Relaxed surfaces of La3Sc2Al3O12 (Ia-3d)

Miller indices refer to the conventional cell with roughly a = 12.7 Å. A slab's termination, or an adsorbate's site, needn't be the most stable one. Unless it was free, the lattice is the bulk crystal's, which may come from another functional.

A (210) slab (48 Al, 48 La, 192 O and 32 Sc atoms), relaxed in r2SCAN:
320
Lattice="12.7226 0 0 0 28.4487 0 0 0 27.0195" pbc="T T F"
O 4.235 24.773 7.918
O 2.996 14.373 8.029
Sc 5.874 25.512 8.029
Sc 0.019 25.85 8.019
O 3.628 28.4 7.964
O 10.32 5.71 8.098
O 7.06 13.381 8.108
O 8.767 19.841 8.141
O 12.143 27.636 8.069
La 12.687 5.617 8.33
O 3.839 11.342 8.325
O 11.502 21.273 8.532
O 1.803 25.919 8.493
O 9.878 1.205 8.6
O 2.498 5.123 8.557
O 7.66 7.122 8.594
O 9.312 15.396 8.561
O 3.827 19.454 8.593
La 6.431 19.778 8.574
La 4.835 13.295 8.719
O 1.168 7.503 8.833
O 11.966 3.535 8.94
Al 6.646 5.79 8.944
O 7.138 17.72 8.868
Al 12.522 19.907 8.857
O 5.154 21.979 8.94
O 7.049 4.147 9.043
O 11.044 9.016 9.03
O 12.017 18.32 8.991
La 1.747 0.049 9.058
La 9.627 3.753 9.09
La 9.471 17.658 9.06
O 5.992 27.11 9.146
Al 4.761 0.044 9.248
Al 11.06 0.067 9.203
O 0.971 10.118 9.157
Al 2.713 10.446 9.235
Al 8.08 14.259 9.176
O 7.033 24.338 9.171
Al 3.048 24.856 9.185
Sc 3.017 6.992 9.326
Sc 9.808 7.256 9.336
La 9.333 10.773 9.313
Al 1.796 14.333 9.264
Sc 9.561 21.119 9.334
Sc 3.319 21.298 9.316
O 5.872 1.389 9.371
O 0.519 13.066 9.383
La 11.352 14.453 9.412
O 0.649 15.707 9.363
La 9.516 24.945 9.432
La 7.933 0.369 9.488
Al 3.388 18.08 9.509
O 1.23 20.666 9.486
O 5.16 6.418 9.589
O 2.404 23.248 9.604
Al 0.028 8.629 9.659
O 3.663 8.906 9.691
O 12.022 25.094 9.683
Al 2.567 3.961 9.81
O 1.918 2.308 9.899
La 6.326 8.648 9.89
O 7.098 10.814 9.861
Al 6.36 22.746 9.943
O 9.888 27.233 9.87
O 9.324 13.068 9.97
O 4.455 16.866 10.009
O 7.649 21.563 9.974
La 12.711 22.663 10.079
O 11.705 6.798 10.168
O 12.246 0.727 10.338
O 6.982 15.007 10.402
O 10.147 23.031 10.456
Sc 12.635 2.746 10.611
Sc 6.223 3.007 10.559
O 8.797 8.721 10.572
Sc 6.444 16.964 10.587
Sc 0.087 17.14 10.609
O 2.035 18.042 10.583
O 3.629 0.017 10.653
O 4.157 3.761 10.67
O 9.077 5.707 10.736
O 2.863 14.252 10.726
O 3.793 25.443 10.713
O 8.215 2.237 10.83
O 10.876 16.382 10.788
O 10.077 19.893 10.766
O 1.096 4.589 10.862
O 2.61 11.191 10.927
O 5.929 19.208 10.925
La 0.19 11.469 11.041
O 1.216 26.903 11.219
O 2.779 6.754 11.346
O 5.235 12.606 11.305
O 8.437 17.486 11.345
O 3.647 21.048 11.278
Al 0.018 25.614 11.33
O 10.724 3.275 11.368
Al 6.446 11.355 11.404
O 0.49 8.97 11.462
O 10.23 10.835 11.496
O 5.753 23.346 11.511
O 8.857 25.072 11.544
La 6.342 25.619 11.477
O 11.598 13.547 11.709
O 7.547 27.79 11.683
O 0.649 24.069 11.908
La 11.13 5.649 12.041
O 5.748 9.784 11.979
Sc 3.296 12.808 12.048
La 3.25 16.229 12.031
O 12.309 21.34 12.012
Sc 3.149 26.99 12.037
La 3.173 2.058 12.102
Al 9.479 2.252 12.077
O 6.769 4.383 12.133
Al 7.964 5.732 12.108
O 6.802 7.086 12.053
La 3.201 9.276 12.069
Al 9.573 9.268 12.06
Sc 9.692 12.862 12.067
Al 9.649 16.403 12.078
O 12.372 18.623 12.139
Al 4.834 19.937 12.108
Al 11.186 19.918 12.149
La 3.226 23.456 12.09
Al 9.519 23.45 12.105
Sc 9.542 27.132 12.063
O 5.637 1.649 12.244
Al 1.67 5.639 12.16
La 4.792 5.747 12.194
La 7.967 19.783 12.166
La 1.653 19.865 12.244
O 0.733 15.846 12.27
O 11.479 26.365 12.317
O 7.693 12.097 12.445
O 10.104 0.61 12.482
O 9.039 14.784 12.562
O 5.805 16.604 12.614
O 0.611 2.317 12.659
La 6.458 14.268 12.674
Al 6.308 0.076 12.775
O 10.725 8.125 12.839
O 1.27 12.886 12.848
Al 0.102 14.248 12.803
O 5.141 27.168 12.795
La 0.021 28.437 12.785
O 3.703 18.844 12.915
O 8.319 22.435 12.872
O 2.793 4.585 13.055
O 0.444 6.367 13.193
O 5.952 20.764 13.189
O 2.5 0.073 13.347
O 10.791 23.559 13.327
Sc 0 8.592 13.36
O 8.371 9.297 13.421
O 3.939 14.318 13.382
O 9.1 5.752 13.496
Sc 6.404 8.539 13.474
O 10.034 20.022 13.468
Sc 0.042 22.755 13.545
O 2.739 25.542 13.523
O 3.672 11.272 13.552
O 10.3 16.976 13.637
O 2.009 21.996 13.598
O 8.861 2.772 13.673
O 4.43 7.734 13.692
Sc 6.361 22.701 13.66
O 12.313 10.529 13.831
O 6.805 24.927 13.826
O 9.155 26.709 13.964
O 1.958 8.858 14.148
O 10.064 12.449 14.104
Al 12.669 2.769 14.245
La 6.382 2.857 14.235
O 11.502 4.125 14.224
Al 6.463 17.045 14.216
O 7.631 18.407 14.172
O 4.364 23.169 14.181
La 0.097 17.025 14.345
O 6.973 0.528 14.36
O 12.166 14.689 14.406
O 3.743 2.235 14.538
O 2.677 16.51 14.458
O 1.331 19.196 14.574
O 5.117 4.929 14.702
O 7.094 15.447 14.75
O 11.998 1.196 14.775
La 8.014 11.429 14.775
La 11.154 25.547 14.826
Al 3.118 0.593 14.942
La 9.535 0.787 14.917
Al 3.157 7.843 14.915
La 9.588 7.837 14.93
Al 4.824 11.375 14.871
Al 11.195 11.357 14.911
La 1.606 11.511 14.854
O 6.011 12.671 14.88
Al 3.288 14.891 14.942
Al 1.603 25.561 14.911
Al 8.031 25.654 14.859
O 0.408 26.911 14.886
Sc 3.181 4.162 14.957
Sc 9.51 4.303 14.982
O 5.947 9.954 15.007
La 9.611 15.065 14.989
Sc 3.33 18.432 14.952
Sc 9.658 18.486 14.972
O 12.109 21.51 15.041
Al 3.212 22.025 14.959
La 9.562 22.018 14.951
O 0.44 24.208 14.967
La 4.769 25.644 14.978
O 7.011 7.225 15.112
O 1.185 3.503 15.337
O 5.236 17.746 15.31
La 12.704 5.674 15.542
O 2.496 6.222 15.475
O 12.114 7.947 15.509
O 3.869 20.458 15.524
Al 0.084 19.938 15.615
O 6.851 22.324 15.557
Al 6.38 5.68 15.689
O 10.008 10.245 15.742
O 2.075 13.808 15.674
O 11.596 18.688 15.714
O 9.14 24.54 15.673
O 4.363 28.018 15.652
O 7.578 4.391 15.8
La 6.551 19.824 15.979
O 12.29 12.085 16.094
O 8.972 20.102 16.092
O 1.854 0.608 16.189
O 4.515 14.911 16.232
O 7.458 26.704 16.157
O 10.154 5.85 16.306
O 3.716 11.4 16.254
O 9.224 17.041 16.294
O 2.716 25.587 16.284
O 10.518 27.532 16.35
Sc 6.274 0.098 16.409
O 9.99 2.828 16.366
O 8.396 13.251 16.437
Sc 6.449 14.154 16.411
Sc 0.082 14.329 16.432
O 2.435 22.572 16.448
Sc 12.585 28.287 16.461
O 3.786 8.262 16.563
O 0.621 16.286 16.618
O 5.885 2.117 16.682
La 6.35 8.631 16.941
O 5.343 24.496 16.851
O 1.287 9.73 17.045
O 10.816 14.427 17.01
O 2.962 18.225 17.049
O 8.28 0.537 17.12
O 3.526 4.06 17.15
Al -0.001 8.548 17.076
La 12.688 22.645 17.13
O 0.737 20.48 17.159
Al 8.928 27.332 17.21
O 5.66 6.199 17.337
O 10.024 22.388 17.328
O 8.766 8.045 17.415
Al 6.389 22.664 17.361
O 11.521 24.876 17.43
La 1.571 2.476 17.532
O 7.591 10.627 17.533
Al 9.749 13.214 17.511
O 12.234 1.456 17.649
La 3.155 6.348 17.588
La 4.991 16.84 17.607
O 6.88 18.227 17.637
Sc 9.68 9.996 17.704
Sc 3.2 10.174 17.685
O 7.011 15.587 17.656
La 2.972 20.521 17.707
Sc 3.447 24.038 17.684
Sc 9.378 24.301 17.694
Al 4.699 2.778 17.816
Al 11.122 2.801 17.772
Al 9.409 6.437 17.835
O 0.672 6.955 17.849
Al 1.718 17.035 17.843
Al 8.157 16.961 17.755
Al 9.075 20.848 17.785
O 12.353 4.183 17.873
O 7.333 21.176 17.863
La 3.265 27.541 17.93
La 8.108 2.796 17.961
O 5.656 12.974 18.029
La 3.11 13.635 17.959
O 4.683 22.277 17.989
O 0.687 27.146 17.976
O 11.516 9.314 18.08
Al 0.284 25.503 18.076
O 5.604 27.759 18.08
Al 6.161 11.386 18.163
O 0.777 13.574 18.151
O 7.529 23.79 18.186
La 11.196 17.998 18.3
O 3.517 1.64 18.42
La 0.07 11.516 18.445
O 10.188 11.839 18.426
O 1.299 24.172 18.426
O 8.164 5.375 18.526
O 5.141 10.02 18.488
O 2.951 15.898 18.458
O 8.86 26.171 18.462
O 10.2 19.951 18.694
La 6.326 25.677 18.69
O 2.406 11.452 18.879
O 0.699 17.913 18.911
O 3.958 25.584 18.922
O 5.782 3.658 18.951
Sc 6.381 5.444 19
Sc 12.235 5.782 18.99
O 9.358 16.921 18.99
O 9.99 2.893 19.056
O 10.596 6.52 19.102

A (211) slab (24 Al, 24 La, 96 O and 16 Sc atoms), relaxed in r2SCAN with the first 60 atoms held:
160
Lattice="11.0181 0 0 0 17.9925 0 0 0 26.0438" pbc="T T F"
O 1.253 2.792 11.489
O 6.762 6.204 11.489
La 8.264 2.249 11.583
Sc 0 4.498 11.583
Sc 5.509 4.498 11.583
La 2.755 6.747 11.583
La 8.264 11.245 11.583
Sc 0 13.494 11.583
Sc 5.509 13.494 11.583
La 2.755 15.743 11.583
O 4.256 2.792 11.677
O 9.765 6.204 11.677
O 6.84 9.139 12.127
O 1.331 17.85 12.127
Al 4.591 1.125 12.232
Al 10.1 7.872 12.232
La 4.591 10.121 12.232
La 10.1 16.868 12.232
O 6.326 0.772 12.491
O 0.817 8.224 12.491
O 10.512 11.645 12.486
O 5.003 15.344 12.486
O 7.276 13.352 12.744
O 1.767 13.637 12.744
O 9.765 3.564 13.014
O 4.256 5.432 13.014
O 2.342 10.703 13.03
O 7.851 16.286 13.03
O 6.762 3.726 13.107
O 1.253 5.27 13.107
O 4.489 12.417 13.096
O 9.998 14.571 13.096
O 9.112 0.934 13.476
La 2.755 3.374 13.531
La 8.264 5.623 13.531
O 3.603 8.062 13.476
Al 2.755 12.37 13.531
Al 8.264 14.619 13.531
O 3.603 1.077 13.723
O 9.112 7.919 13.723
O 8.365 10.845 14.004
O 2.856 16.143 14.004
Sc 1.836 0 14.18
Sc 7.345 0 14.18
Al 10.1 2.249 14.18
Al 4.591 6.747 14.18
Sc 1.836 8.996 14.18
Sc 7.345 8.996 14.18
Al 10.1 11.245 14.18
Al 4.591 15.743 14.18
O 0.817 1.849 14.356
O 6.326 7.147 14.356
O 5.579 10.073 14.637
O 0.07 16.915 14.637
Al 6.427 3.374 14.829
Al 0.918 5.623 14.829
La 6.427 12.37 14.829
La 0.918 14.619 14.829
O 0.07 9.93 14.884
O 5.579 17.058 14.884
O 9.364 1.788 7.983
O 6.217 12.686 7.966
O 3 12.922 7.986
O 9.05 14.249 8.109
O 0.876 3.542 8.185
O 6.312 5.879 8.249
La 4.827 14.319 8.172
O 10.735 16.992 8.194
O 5.412 9.951 8.328
La 10.09 12.398 8.316
O 10.23 7.164 8.624
O 4.632 1.822 8.663
Al 10.423 2.882 8.693
O 10.88 10.198 8.837
O 5.209 16.67 8.808
Sc 9.28 0.049 8.916
Sc 3.78 9.358 8.908
Al 6.425 11.275 8.902
Sc 9.288 9.052 9.096
O 8.179 10.814 9.055
Al 0.792 16.148 9.142
O 2.496 16.236 9.124
Sc 3.715 17.911 9.096
Al 0.798 6.868 9.15
Al 6.199 2.088 9.262
La 8.323 5.685 9.339
Al 5.168 6.389 9.335
O 2.148 7.96 9.296
La 2.722 3.265 9.381
O 1.996 1.065 9.548
O 7.703 7.9 9.609
Al 2.74 12.523 9.617
O 7.319 0.86 9.71
Al 8.384 14.599 9.674
O 6.687 3.523 10.121
O 9.723 3.773 10.056
O 4.141 5.28 10.134
O 3.16 10.758 10.135
O 1.017 12.516 10.083
O 6.657 14.487 10.147
O 1.201 5.571 10.215
O 8.7 16.314 10.173
O 4.91 7.93 10.25
O 9.284 13.236 10.498
O 3.778 13.696 10.471
O 10.256 0.849 10.602
O 6.015 11.552 10.716
O 0.449 15.391 10.694
La 6.406 16.775 10.842
La 0.866 10.238 10.942
Al 0.98 1.132 10.957
Al 6.665 7.892 10.963
O 9.698 9.154 11.089
O 4.14 17.859 11.087
O 4.713 3.413 15.221
O 2.396 12.692 15.231
O 7.871 14.353 15.217
O 10.229 5.576 15.303
O 1.329 7.27 15.305
O 10.439 12.493 15.436
O 4.931 14.448 15.381
O 6.818 1.723 15.452
O 9.599 2.722 15.729
O 4.069 6.253 15.71
O 1.82 4.413 15.774
O 7.348 4.571 15.754
O 2.84 9.707 15.85
O 8.339 17.338 15.98
La 4.52 1.077 16.087
Al 4.565 10.057 16.128
Al 10.099 16.913 16.137
O 7.813 8.97 16.222
O 2.324 17.931 16.24
La 10.127 7.924 16.385
Sc 3.686 13.413 16.489
O 10.386 15.229 16.545
Sc 3.728 4.416 16.724
Sc 9.181 4.623 16.75
O 4.675 11.738 16.678
O 7.706 12.013 16.746
Sc 9.04 13.695 16.719
La 6.595 15.828 16.85
La 0.902 2.233 16.912
Al 8.309 10.461 16.928
La 0.896 10.874 16.876
La 6.33 6.778 16.965
O 2.501 14.965 17.047
Al 3.008 16.589 17.099
O 10.498 0.305 17.191
O 4.943 8.725 17.209
La 8.564 1.478 17.324
O 3.158 2.543 17.329
La 2.881 7.608 17.291
O 8.648 6.397 17.453
O 9.842 10.283 17.586
O 4.568 17.059 17.61
O 0.964 8.719 17.679
O 7.911 14.634 17.99
O 9.834 3.21 18.102
O 4.512 5.639 18.065

A (110) slab (24 Al, 24 La, 96 O and 16 Sc atoms), relaxed in r2SCAN with the first 84 atoms held:
160
Lattice="11.0181 0 0 -3.6727 10.388 0 0 0 33.6325" pbc="T T F"
O 7.851 1.447 12.318
O 5.003 8.941 12.318
O 2.856 2.421 12.461
O -1.02 7.967 12.461
La 2.755 0 12.861
Al 4.591 2.597 12.861
La 6.427 5.194 12.861
Al -2.755 7.791 12.861
O 5.003 0.903 13.261
O -3.167 9.485 13.261
O -0.583 5.1 13.404
O 2.42 5.287 13.404
O 9.998 1.513 14.033
Al 8.264 1.948 13.985
La 0.918 3.246 13.985
La 0.918 7.142 13.985
Al 4.591 8.44 13.985
O 2.856 8.875 14.033
O 4.926 3.763 14.176
O 7.929 6.625 14.176
O 7.929 3.669 14.338
O 4.926 6.718 14.338
O 1.767 1.161 14.967
O 0.07 9.227 14.967
Sc 0 0 15.11
Sc 5.509 0 15.11
Sc -1.836 5.194 15.11
Sc 3.673 5.194 15.11
O 7.276 1.161 15.253
O 5.579 9.227 15.253
O 2.42 3.669 15.882
O -0.583 6.718 15.882
O -0.583 3.763 16.044
O 2.42 6.625 16.044
O 4.489 1.513 16.187
Al 2.755 1.948 16.234
La 6.427 3.246 16.234
La 6.427 7.142 16.234
Al -0.918 8.44 16.234
O -2.653 8.875 16.187
O 4.926 5.1 16.816
O 7.929 5.287 16.816
O 10.512 0.903 16.959
O 2.342 9.485 16.959
La 8.264 0 17.359
Al -0.918 2.597 17.359
La 0.918 5.194 17.359
Al 2.755 7.791 17.359
O 8.365 2.421 17.759
O 4.489 7.967 17.759
O 2.342 1.447 17.902
O -0.506 8.941 17.902
La 4.591 0.649 18.484
O 5.579 3.054 18.531
Al 4.591 4.545 18.484
Al 8.264 5.843 18.484
O 7.276 7.334 18.531
La -2.755 9.739 18.484
O 0.07 3.301 18.674
O 1.767 7.087 18.674
O 2.856 4.286 18.836
O -1.02 6.102 18.836
O 6.84 0.544 19.465
O 6.015 9.844 19.465
Sc 1.836 2.597 19.608
Sc 7.345 2.597 19.608
Sc 0 7.791 19.608
Sc 5.509 7.791 19.608
O 7.851 4.65 19.751
O 5.003 5.738 19.751
O 0.817 0.908 20.38
O 1.02 9.48 20.38
O 3.603 1.893 20.542
O -1.767 8.495 20.542
Al 10.1 0.649 20.733
O 9.112 2.14 20.685
La -0.918 4.545 20.733
La 2.755 5.843 20.733
O 3.742 8.248 20.685
Al 2.755 9.739 20.733
O 1.331 3.747 21.314
O 0.506 6.641 21.314
O 6.326 2.773 21.457
O 6.529 7.615 21.457
O 7.316 10.34 7.867
O -1.347 4.389 8.06
La 5.218 10.071 8.249
O 3.078 6.165 8.477
La 0.893 5.299 8.583
Al -0.92 2.879 8.73
O 0.776 2.93 8.825
O 0.971 7.742 8.87
O 6.812 3.896 9.072
O 6.004 6.601 9.073
La 4.651 4.581 9.332
La 8.134 5.849 9.317
Al -2.909 9.758 9.345
O 3.595 2.216 9.39
Al 2.603 7.54 9.449
O -1.93 8.305 9.381
O 9.054 1.737 9.475
O 3.868 8.707 9.675
Al 4.578 0.927 9.835
O 6.286 0.948 9.798
O 6.481 9.402 10.048
Sc -0.285 7.951 10.415
Sc 1.862 2.564 10.503
Sc 7.3 2.666 10.514
O 2.31 4.565 10.529
O -0.513 5.839 10.491
O 1.294 0.535 10.631
Sc 5.557 7.681 10.676
O 0.455 9.942 10.805
O 8.39 4.296 11.321
O 2.087 7.31 11.284
O 4.545 5.968 11.406
O 5.564 3.227 11.539
O 0.014 3.061 11.642
O 7.3 7.057 11.586
Al -0.931 4.593 11.717
Al 2.83 5.726 11.733
La 2.86 9.856 11.744
La 10.119 0.642 11.761
Al 4.604 2.601 21.815
La 6.432 5.213 21.751
Al 8.249 7.821 21.832
La 2.789 0.001 21.908
O 9.738 0.027 22.335
O 4.217 4.31 22.27
O 8.659 6.116 22.293
O 2.996 10.325 22.396
Al 0.945 3.217 23.013
Al 0.914 7.136 22.978
La 8.229 1.846 23.13
O -0.769 3.729 23.07
O 2.631 6.659 23.054
O 4.191 1.56 23.175
La 4.451 8.531 23.207
O -2.37 8.903 23.198
O 0.51 8.825 23.292
O 1.313 1.502 23.465
Sc 10.83 0.087 23.997
O 7.417 4.118 24.011
Sc -1.776 5.229 24.01
Sc 3.63 5.166 24.002
O 5.457 6.298 24.015
O 2.023 3.983 24.187
O -0.128 6.408 24.218
Sc 1.822 10.283 24.222
O 9.634 1.329 24.736
O 3.06 8.993 24.821
O 6.362 1.679 24.881
Al 6.154 3.347 24.893
Al 6.74 7.096 24.855
O 6.456 8.757 24.886
La -1.024 8.341 25.09
La 3.061 2.072 25.157
O 8.272 6.521 25.336
O 4.617 3.92 25.365
O -0.04 10.331 25.519

A (110) slab (36 Al, 36 La, 144 O and 24 Sc atoms), relaxed in r2SCAN with the first 84 atoms held:
240
Lattice="11.0181 0 0 -3.6727 10.388 0 0 0 42.6288" pbc="T T F"
O 4.926 5.1 16.816
O 7.929 5.287 16.816
O 10.512 0.903 16.959
O 2.342 9.485 16.959
La 8.264 0 17.359
Al -0.918 2.597 17.359
La 0.918 5.194 17.359
Al 2.755 7.791 17.359
O 8.365 2.421 17.759
O 4.489 7.967 17.759
O 2.342 1.447 17.902
O -0.506 8.941 17.902
La 4.591 0.649 18.484
O 5.579 3.054 18.531
Al 4.591 4.545 18.484
Al 8.264 5.843 18.484
O 7.276 7.334 18.531
La -2.755 9.739 18.484
O 0.07 3.301 18.674
O 1.767 7.087 18.674
O 2.856 4.286 18.836
O -1.02 6.102 18.836
O 6.84 0.544 19.465
O 6.015 9.844 19.465
Sc 1.836 2.597 19.608
Sc 7.345 2.597 19.608
Sc 0 7.791 19.608
Sc 5.509 7.791 19.608
O 7.851 4.65 19.751
O 5.003 5.738 19.751
O 0.817 0.908 20.38
O 1.02 9.48 20.38
O 3.603 1.893 20.542
O -1.767 8.495 20.542
Al 10.1 0.649 20.733
O 9.112 2.14 20.685
La -0.918 4.545 20.733
La 2.755 5.843 20.733
O 3.742 8.248 20.685
Al 2.755 9.739 20.733
O 1.331 3.747 21.314
O 0.506 6.641 21.314
O 6.326 2.773 21.457
O 6.529 7.615 21.457
La 2.755 0 21.857
Al 4.591 2.597 21.857
La 6.427 5.194 21.857
Al -2.755 7.791 21.857
O 4.179 4.291 22.257
O 8.676 6.097 22.257
O 9.765 0.094 22.4
O 3.089 10.294 22.4
La 8.264 1.948 22.982
Al 0.918 3.246 22.982
O -0.817 3.681 23.029
O 2.653 6.707 23.029
Al 0.918 7.142 22.982
La 4.591 8.44 22.982
O 4.256 1.431 23.172
O -2.42 8.957 23.172
O 1.253 1.524 23.334
O 0.583 8.863 23.334
O 7.415 4.033 23.963
O 5.44 6.355 23.963
Sc 0 0 24.106
Sc 5.509 0 24.106
Sc -1.836 5.194 24.106
Sc 3.673 5.194 24.106
O 1.906 4.033 24.249
O -0.07 6.355 24.249
O 6.762 1.524 24.878
O 6.092 8.863 24.878
O 9.765 1.431 25.04
O 3.089 8.957 25.04
La 2.755 1.948 25.231
Al 6.427 3.246 25.231
O 4.692 3.681 25.183
O 8.162 6.707 25.183
Al 6.427 7.142 25.231
La -0.918 8.44 25.231
O 4.256 0.094 25.813
O -2.42 10.294 25.813
O -1.331 4.291 25.955
O 3.167 6.097 25.955
O 7.276 10.338 7.878
O -1.347 4.401 8.071
La 5.181 10.069 8.28
O 3.072 6.187 8.49
La 0.887 5.32 8.602
Al -0.911 2.882 8.718
O 0.785 2.941 8.803
O 0.97 7.772 8.873
O 6.802 3.913 9.075
O 5.994 6.619 9.119
La 4.641 4.599 9.34
La 8.127 5.872 9.313
Al -2.935 9.763 9.347
O 3.603 2.227 9.384
O -1.946 8.317 9.369
O 9.054 1.749 9.465
Al 2.596 7.559 9.468
O 3.869 8.711 9.724
Al 4.592 0.947 9.85
O 6.301 0.941 9.778
O 6.465 9.402 10.079
Sc -0.298 7.997 10.404
Sc 1.865 2.557 10.48
Sc 7.307 2.652 10.483
O 2.308 4.567 10.54
O -0.527 5.871 10.492
O 1.279 0.544 10.62
Sc 5.551 7.687 10.738
O 0.459 9.969 10.822
O 8.385 4.301 11.312
O 2.085 7.316 11.281
O 4.551 5.951 11.43
O 5.563 3.178 11.544
O 0.004 3.075 11.62
O 7.311 7.057 11.616
Al -0.935 4.611 11.704
Al 2.829 5.737 11.741
La 10.129 0.637 11.782
La 2.859 9.871 11.778
O 7.892 1.464 12.301
O 2.845 2.391 12.447
O 4.983 8.957 12.41
O -1.01 8.012 12.451
La 6.491 5.118 12.811
La 2.736 0.019 12.915
Al 4.571 2.591 12.885
Al -2.742 7.79 12.895
O 4.999 0.903 13.296
O -3.167 9.489 13.286
O -0.586 5.125 13.387
O 2.377 5.346 13.405
La 0.911 3.258 13.934
La 0.878 7.164 13.915
Al 8.274 1.951 13.979
Al 4.556 8.429 14.035
O 2.805 8.844 14.022
O 10.009 1.523 14.055
O 4.914 3.773 14.173
O 7.946 6.62 14.206
O 7.941 3.667 14.339
O 4.92 6.716 14.36
O 1.752 1.176 14.972
O 0.061 9.229 14.964
Sc 11.009 0.004 15.131
Sc -1.83 5.195 15.116
Sc 3.672 5.216 15.115
Sc 1.827 10.383 15.123
O 7.273 1.156 15.235
O 5.558 9.231 15.288
O -0.551 6.727 15.844
O 2.407 3.679 15.862
O -0.581 3.764 16.043
O 2.411 6.635 16.04
O 4.48 1.517 16.188
Al 2.743 1.963 16.235
La 6.421 3.246 16.228
La 6.432 7.134 16.227
Al -0.913 8.437 16.235
O -2.646 8.874 16.189
La 0.917 5.193 26.348
La 8.262 0 26.352
Al -0.914 2.599 26.353
Al 2.752 7.788 26.352
O 0.812 2.777 26.77
O 1.022 7.613 26.763
O 6.842 3.739 26.896
O 6.013 6.637 26.895
Al 4.597 0.656 27.478
O 3.606 2.146 27.53
La 4.595 4.546 27.482
La 8.268 5.83 27.481
O -1.766 8.25 27.526
Al -2.757 9.737 27.474
O 9.117 1.893 27.667
O 3.743 8.487 27.672
O 6.333 0.889 27.84
O 6.527 9.489 27.846
O 2.331 4.67 28.416
O -0.505 5.73 28.478
Sc 1.824 2.646 28.647
Sc 7.344 2.596 28.602
Sc 0.003 7.767 28.625
Sc 5.511 7.776 28.61
O 1.332 0.556 28.733
O 0.515 9.847 28.746
O 8.362 4.275 29.371
O 4.473 6.099 29.392
O 5.603 3.32 29.529
O 7.277 7.069 29.502
La 10.101 0.71 29.69
O 0.065 3.053 29.748
Al 2.72 5.859 29.692
O 1.758 7.357 29.709
La 2.78 9.662 29.714
Al -0.925 4.546 29.766
O 7.854 1.408 30.291
O 5.005 8.864 30.347
O 2.915 2.393 30.417
O -1.059 8.02 30.419
La 2.76 0.023 30.72
Al 4.619 2.605 30.812
Al 8.245 7.817 30.786
La 6.455 5.202 30.908
O -3.157 9.521 31.238
O 5.012 0.904 31.278
O 2.368 5.213 31.295
O -0.692 5.146 31.416
O 9.966 1.472 32.049
Al 8.247 1.927 31.957
Al 4.609 8.38 32.036
La 0.871 7.036 32.147
O 2.894 8.888 32.088
O 4.978 3.693 32.183
O 7.846 6.775 32.154
La 0.753 3.337 32.262
O 7.849 3.622 32.271
O 4.978 6.669 32.498
Sc 5.572 0.024 32.993
O 1.774 1.098 32.998
Sc 3.473 5.249 32.955
O 0.066 9.308 33.007
Sc 7.285 10.352 32.973
O 7.216 1.205 33.206
Sc 9.14 5.097 33.226
O 5.685 9.162 33.2
O 2.257 6.459 33.725
Al 3.07 1.88 33.833
O -0.646 3.808 33.848
O 2.78 3.541 33.867
O -1.015 6.881 33.885
Al -1.208 8.552 33.884
La 6.321 3.135 34.078
La 6.734 7.268 34.166
O 4.602 1.317 34.323
O -2.743 9.127 34.355
O 7.304 5.131 34.501
